Relaxed structures: Fm-3m Pb(110) on Fd-3m La2Zr2O7(110)

9 cells of Pb(110) on 2 of La2Zr2O7(110), with [1-1-4] along [001]; the film is strained by +2.4% and +2.4% in the plane and −2.8% along its normal. The learned potential PET-MAD placed the film on the substrate, for up to three pairs of terminations. DFT then relaxed up to 6 Å on each side of the interface, with the rest of the substrate held and the rest of the film rigid, and the same atoms of each slab alone.

The interface (La40O140Pb63Zr40), relaxed in r2SCAN+rVV10:
283
Lattice="0 10.7837 0 -15.2505 0 0 0 0 44.8" pbc="T T F"
O -13.551 8.136 6.66
O -9.325 8.134 6.666
O -5.926 8.136 6.66
O -1.7 8.134 6.666
La -11.441 9.623 6.888
La -3.816 9.623 6.888
Zr -7.626 9.255 6.986
Zr 0 9.255 6.986
O -13.758 0.008 7.213
O -9.119 0.007 7.212
O -6.133 0.008 7.213
O -1.494 0.007 7.212
O -11.437 0.68 8.533
O -3.811 0.68 8.533
O -11.438 5.228 8.743
O -3.812 5.228 8.743
La -13.323 6.744 8.666
La -9.553 6.744 8.66
La -5.698 6.744 8.666
La -1.928 6.744 8.66
O -11.441 8.34 8.699
O -3.816 8.34 8.699
Zr -13.441 1.202 8.829
Zr -9.435 1.199 8.828
Zr -5.816 1.202 8.829
Zr -1.81 1.199 8.828
O -7.625 2.134 8.754
O 0 2.134 8.754
O -7.625 5.549 8.812
O 0 5.549 8.812
O -15.248 8.571 8.819
O -7.623 8.571 8.819
O -12.997 2.711 10.205
O -9.882 2.712 10.201
O -5.372 2.711 10.205
O -2.257 2.712 10.201
O -13.654 10.747 10.351
O -9.223 10.748 10.353
O -6.028 10.747 10.351
O -1.598 10.748 10.353
Zr -11.439 4.118 10.512
La -7.627 4.053 10.506
Zr -3.814 4.118 10.512
La -0.002 4.053 10.506
La -11.439 9.314 10.741
La -3.813 9.314 10.741
Zr -7.625 9.361 10.732
Zr 0 9.361 10.732
O -13.009 5.39 11.015
O -9.87 5.387 11.021
O -5.384 5.39 11.015
O -2.245 5.387 11.021
O -13.654 8.108 10.993
O -9.223 8.105 10.989
O -6.028 8.108 10.993
O -1.598 8.105 10.989
O -11.438 0 12.551
O -3.813 0 12.551
La -13.344 1.348 12.551
La -9.532 1.348 12.551
La -5.719 1.348 12.551
La -1.906 1.348 12.551
O -7.625 2.696 12.551
O 0 2.696 12.551
O -11.438 3.158 12.551
O -3.813 3.158 12.551
O -7.625 5.854 12.551
O 0 5.854 12.551
Zr -13.344 6.74 12.551
Zr -9.532 6.74 12.551
Zr -5.719 6.74 12.551
Zr -1.906 6.74 12.551
O -11.438 7.626 12.551
O -3.813 7.626 12.551
O -7.625 10.322 12.551
O 0 10.322 12.551
O -13.017 5.392 14.13
O -9.858 5.392 14.13
O -5.392 5.392 14.13
O -2.233 5.392 14.13
O -13.671 8.088 14.13
O -9.205 8.088 14.13
O -6.046 8.088 14.13
O -1.579 8.088 14.13
Zr -11.438 4.044 14.457
La -7.625 4.044 14.457
Zr -3.813 4.044 14.457
La 0 4.044 14.457
La -11.438 9.436 14.457
Zr -7.625 9.436 14.457
La -3.813 9.436 14.457
Zr 0 9.436 14.457
O -13.671 0 14.784
O -9.205 0 14.784
O -6.046 0 14.784
O -1.579 0 14.784
O -13.017 2.696 14.784
O -9.858 2.696 14.784
O -5.392 2.696 14.784
O -2.233 2.696 14.784
O -11.438 0.462 16.363
O -3.813 0.462 16.363
Zr -13.344 1.348 16.363
Zr -9.532 1.348 16.363
Zr -5.719 1.348 16.363
Zr -1.906 1.348 16.363
O -7.625 2.234 16.363
O 0 2.234 16.363
O -11.438 4.93 16.363
O -3.813 4.93 16.363
O -7.625 5.392 16.363
O 0 5.392 16.363
La -13.344 6.74 16.363
La -9.532 6.74 16.363
La -5.719 6.74 16.363
La -1.906 6.74 16.363
O -11.438 8.088 16.363
O -3.813 8.088 16.363
O -7.625 8.55 16.363
O 0 8.55 16.363
O -13.671 0 17.943
O -9.205 0 17.943
O -6.046 0 17.943
O -1.579 0 17.943
O -13.017 2.696 17.943
O -9.858 2.696 17.943
O -5.392 2.696 17.943
O -2.233 2.696 17.943
Zr -11.438 4.044 18.27
La -7.625 4.044 18.27
Zr -3.813 4.044 18.27
La 0 4.044 18.27
La -11.438 9.436 18.27
Zr -7.625 9.436 18.27
La -3.813 9.436 18.27
Zr 0 9.436 18.27
O -13.017 5.392 18.597
O -9.858 5.392 18.597
O -5.392 5.392 18.597
O -2.233 5.392 18.597
O -13.671 8.088 18.597
O -9.205 8.088 18.597
O -6.046 8.088 18.597
O -1.579 8.088 18.597
O -11.438 0 20.176
O -3.813 0 20.176
La -13.344 1.348 20.176
La -9.532 1.348 20.176
La -5.719 1.348 20.176
La -1.906 1.348 20.176
O -7.625 2.696 20.176
O 0 2.696 20.176
O -11.438 3.158 20.176
O -3.813 3.158 20.176
O -7.625 5.854 20.176
O 0 5.854 20.176
Zr -13.344 6.74 20.176
Zr -9.532 6.74 20.176
Zr -5.719 6.74 20.176
Zr -1.906 6.74 20.176
O -11.438 7.626 20.176
O -3.813 7.626 20.176
O -7.625 10.322 20.176
O 0 10.322 20.176
O -13.015 5.381 21.721
O -9.879 5.396 21.718
O -5.384 5.396 21.728
O -2.246 5.394 21.723
O -13.665 8.093 21.745
O -9.219 8.105 21.747
O -6.044 8.111 21.73
O -1.585 8.109 21.735
La -11.444 9.293 21.993
La -3.819 9.327 22.003
Zr -15.244 9.372 22.024
Zr -7.632 9.376 22.021
La -15.237 4.037 22.212
Zr -11.447 4.101 22.201
La -7.627 4.074 22.194
Zr -3.812 4.101 22.201
O -13.603 10.739 22.387
O -9.256 10.759 22.41
O -6.025 10.765 22.395
O -1.596 10.759 22.396
O -13.012 2.688 22.494
O -9.843 2.725 22.467
O -5.384 2.714 22.487
O -2.22 2.716 22.514
Zr -13.414 1.198 23.924
Zr -5.8 1.246 23.902
Zr -1.805 1.23 23.908
Zr -9.429 1.287 23.891
O -7.636 5.532 23.931
O -0.018 5.509 23.92
O -7.598 8.562 23.926
O -0.03 8.551 23.93
O -15.223 2.115 24.046
O -7.613 2.182 24.008
O -11.443 5.179 23.975
O -3.818 5.176 23.973
La -13.334 6.699 24.029
La -5.69 6.709 24.018
La -1.952 6.707 23.992
O -3.829 8.298 24.013
La -9.575 6.717 24.057
O -11.481 8.319 24.059
O -3.804 0.744 24.199
O -11.41 0.896 24.356
O -13.724 10.56 25.372
O -9.078 0 25.459
O -1.509 10.738 25.496
O -6.118 10.75 25.463
Zr -0.012 9.202 25.791
Zr -7.604 9.305 25.752
La -11.216 9.705 25.877
La -3.8 9.681 25.865
O -9.352 8.153 25.995
O -5.913 8.084 26.065
O -1.792 8.083 26.06
O -13.877 7.75 26.174
Pb -14.304 6.108 27.863
Pb -7.802 3.095 27.961
Pb -4.438 2.029 28.079
Pb -11.221 4.473 28.061
Pb -2.355 6.889 28.086
Pb -1.174 0.945 28.208
Pb -5.752 7.659 28.383
Pb -13.246 10.723 28.497
Pb -9.008 8.78 28.68
Pb -10.377 1.558 29.533
Pb -6.902 0.336 29.566
Pb -13.851 2.869 29.599
Pb -1.883 3.843 29.597
Pb -5.338 4.713 29.621
Pb -8.682 5.809 29.643
Pb -11.981 7.464 29.653
Pb -0.17 8.644 29.742
Pb -3.54 9.839 29.66
Pb -11.364 4.469 31.326
Pb -4.35 2.026 31.373
Pb -7.824 3.136 31.365
Pb -14.794 5.706 31.44
Pb -1.054 0.956 31.498
Pb -2.947 6.894 31.494
Pb -6.416 8.251 31.582
Pb -9.67 9.483 31.639
Pb -12.977 10.564 31.588
Pb -7.082 0.34 33.161
Pb -10.471 1.538 33.161
Pb -13.86 2.736 33.161
Pb -1.998 3.935 33.161
Pb -5.387 5.133 33.161
Pb -8.776 6.331 33.161
Pb -12.165 7.529 33.161
Pb -0.304 8.727 33.161
Pb -3.693 9.926 33.161
Pb -1.146 0.94 34.85
Pb -4.535 2.138 34.85
Pb -7.923 3.336 34.85
Pb -11.313 4.534 34.85
Pb -14.702 5.733 34.85
Pb -2.84 6.931 34.85
Pb -6.229 8.129 34.85
Pb -9.618 9.327 34.85
Pb -13.007 10.525 34.85
Pb -7.086 0.338 36.671
Pb -10.475 1.537 36.671
Pb -13.864 2.735 36.671
Pb -2.003 3.933 36.671
Pb -5.392 5.131 36.671
Pb -8.781 6.329 36.671
Pb -12.17 7.528 36.671
Pb -0.308 8.726 36.671
Pb -3.697 9.924 36.671
Pb -1.145 0.937 38.084
Pb -4.534 2.135 38.084
Pb -7.923 3.333 38.084
Pb -11.312 4.531 38.084
Pb -14.701 5.729 38.084
Pb -2.84 6.928 38.084
Pb -6.229 8.126 38.084
Pb -9.618 9.324 38.084
Pb -13.007 10.522 38.084

The strained slab of Fm-3m Pb(110) alone (Pb63), relaxed in r2SCAN+rVV10:
63
Lattice="0 10.7837 0 -15.2505 0 0 0 0 23.04" pbc="T T F"
Pb -1.136 0.915 6.671
Pb -4.51 2.105 6.668
Pb -7.912 3.311 6.669
Pb -11.292 4.504 6.671
Pb -14.681 5.704 6.67
Pb -2.827 6.902 6.67
Pb -6.206 8.098 6.667
Pb -9.608 9.302 6.669
Pb -12.982 10.493 6.669
Pb -7.05 0.308 8
Pb -10.44 1.505 8.01
Pb -13.828 2.701 8.002
Pb -1.968 3.904 8.006
Pb -5.355 5.095 8.003
Pb -8.746 6.299 8.005
Pb -12.133 7.493 8.008
Pb -0.274 8.693 8
Pb -3.661 9.891 8.01
Pb -1.133 0.913 9.857
Pb -4.526 2.112 9.856
Pb -7.91 3.31 9.856
Pb -11.302 4.507 9.857
Pb -14.69 5.706 9.857
Pb -2.828 6.903 9.856
Pb -6.219 8.102 9.856
Pb -9.603 9.301 9.857
Pb -13 10.498 9.856
Pb -7.069 0.312 11.539
Pb -10.458 1.51 11.539
Pb -13.847 2.708 11.539
Pb -1.986 3.907 11.539
Pb -5.375 5.105 11.539
Pb -8.764 6.303 11.539
Pb -12.153 7.501 11.539
Pb -0.291 8.699 11.539
Pb -3.68 9.898 11.539
Pb -1.133 0.912 13.227
Pb -4.522 2.11 13.227
Pb -7.911 3.308 13.227
Pb -11.3 4.506 13.227
Pb -14.689 5.705 13.227
Pb -2.828 6.903 13.227
Pb -6.216 8.101 13.227
Pb -9.605 9.299 13.227
Pb -12.995 10.497 13.227
Pb -7.074 0.31 15.048
Pb -10.463 1.508 15.048
Pb -13.852 2.707 15.048
Pb -1.99 3.905 15.048
Pb -5.379 5.103 15.048
Pb -8.768 6.301 15.048
Pb -12.157 7.499 15.048
Pb -0.296 8.697 15.048
Pb -3.685 9.896 15.048
Pb -1.133 0.909 16.461
Pb -4.522 2.107 16.461
Pb -7.911 3.305 16.461
Pb -11.3 4.503 16.461
Pb -14.689 5.701 16.461
Pb -2.827 6.899 16.461
Pb -6.216 8.098 16.461
Pb -9.605 9.296 16.461
Pb -12.994 10.494 16.461
